Relaxed crystal structures

Sr4Ni3O9 (P321), relaxed in r2SCAN+U:
{"group": "P321", "cell": {"a": 9.453, "c": 7.77}, "sites": [["Sr", "3e", 0.3601, 0, 0], ["Sr", "3f", 0.3323, 0, 0.5], ["Sr", "6g", 0.0245, 0.6923, 0.2497], ["Ni", "1a", 0, 0, 0], ["Ni", "2c", 0, 0, 0.3407], ["Ni", "2d", "1/3", "2/3", 0.0966], ["Ni", "2d", "1/3", "2/3", 0.417], ["Ni", "2d", "1/3", "2/3", 0.7469], ["O", "3f", 0.8499, 0, 0.5], ["O", "6g", 0.0135, 0.1651, 0.8006], ["O", "6g", 0.1732, 0.5197, 0.2572], ["O", "6g", 0.1816, 0.6729, 0.5591], ["O", "6g", 0.1835, 0.6834, 0.9581]]}

Ni3(PO4)2 (Cmce), relaxed in r2SCAN+U:
{"group": "Cmce", "cell": {"a": 5.8, "b": 10.951, "c": 7.917}, "sites": [["Ni", "4a", 0, 0, 0], ["Ni", "8e", 0.25, 0.135, 0.25], ["P", "8f", 0, 0.1237, 0.6166], ["O", "8f", 0, 0.0098, 0.7421], ["O", "8f", 0, 0.2408, 0.7241], ["O", "16g", 0.2194, 0.1203, 0.5079]]}
